Relaxed structures from a DFT study of the aqueous equilibrium [AuCl2]⁻ + Cl⁻ ⇌ [AuCl3]²⁻

They can include metastable forms and fragments. Learned potentials proposed many of the starting structures.

A dissolved species (1 Au and 3 Cl atoms, charge -2, singlet), relaxed in B3LYP-D4 in a continuum of water:
4
pbc="F F F"
Au -0.001 -0.008 -0.002
Cl -0.456 -2.463 -0.387
Cl 0.216 0.899 2.355
Cl 0.242 1.572 -1.967
